Relaxed structures: Fm-3m Au(111) on Pm-3m ZrRh3(111)

4 cells of Au(111) on 1 of ZrRh3(111), with [1-10] along [10-1]; the film is strained by −4.6% and −4.6% in the plane and +6.1% along its normal. The learned potential PET-MAD placed the film on the substrate, for up to three pairs of terminations. DFT then relaxed up to 6 Å on each side of the interface, with the rest of the substrate held and the rest of the film rigid, and the same atoms of each slab alone.

The interface (Au20Rh18Zr6), relaxed in r2SCAN+rVV10:
44
Lattice="5.5464 0 0 -2.7732 4.8034 0 0 0 38.4" pbc="T T F"
Rh 0.003 1.613 7.313
Zr 2.776 1.602 7.335
Rh -1.376 3.999 7.31
Rh 1.379 4.001 7.31
Rh 1.391 0.806 9.511
Rh 4.155 0.804 9.513
Zr -0.004 3.205 9.515
Rh 2.773 3.197 9.512
Zr 0 0 11.773
Rh 2.773 0 11.773
Rh -1.387 2.402 11.773
Rh 1.387 2.402 11.773
Rh 0.003 1.604 14.036
Zr 2.777 1.599 14.013
Rh -1.379 3.997 14.033
Rh 1.384 3.997 14.036
Rh 1.395 0.797 16.282
Rh 4.168 0.793 16.277
Zr 0.006 3.197 16.321
Rh 2.779 3.194 16.282
Zr -2.764 4.795 18.43
Rh 2.783 0.006 18.529
Rh 1.412 2.384 18.537
Rh 4.156 2.386 18.528
Au 0.01 1.593 20.892
Au 2.785 1.588 20.931
Au -1.373 3.989 20.888
Au 1.394 3.99 20.893
Au 1.376 0.79 23.426
Au 4.152 0.79 23.429
Au -0.01 3.192 23.45
Au 2.764 3.194 23.426
Au 1.357 2.391 25.948
Au 4.131 2.391 25.948
Au -0.029 4.793 25.948
Au 2.744 4.793 25.948
Au -0.029 1.584 28.484
Au 2.744 1.584 28.484
Au -1.416 3.986 28.484
Au 1.357 3.986 28.484
Au 1.359 0.785 31.082
Au 4.132 0.785 31.082
Au -0.028 3.187 31.082
Au 2.745 3.187 31.082

The strained slab of Fm-3m Au(111) alone (Au20), relaxed in r2SCAN+rVV10:
20
Lattice="5.5464 0 0 -2.7732 4.8034 0 0 0 24" pbc="T T F"
Au -0.023 1.594 6.89
Au 2.75 1.594 6.891
Au -1.409 3.996 6.89
Au 1.364 3.996 6.89
Au 1.396 0.774 9.491
Au 4.17 0.774 9.49
Au 0.01 3.175 9.493
Au 2.783 3.175 9.491
Au 1.385 2.371 12.008
Au 4.158 2.371 12.008
Au -0.001 4.772 12.008
Au 2.772 4.772 12.008
Au -0.001 1.564 14.543
Au 2.772 1.564 14.543
Au -1.388 3.966 14.543
Au 1.385 3.966 14.543
Au 1.387 0.765 17.142
Au 4.16 0.765 17.142
Au 0 3.166 17.142
Au 2.773 3.166 17.142
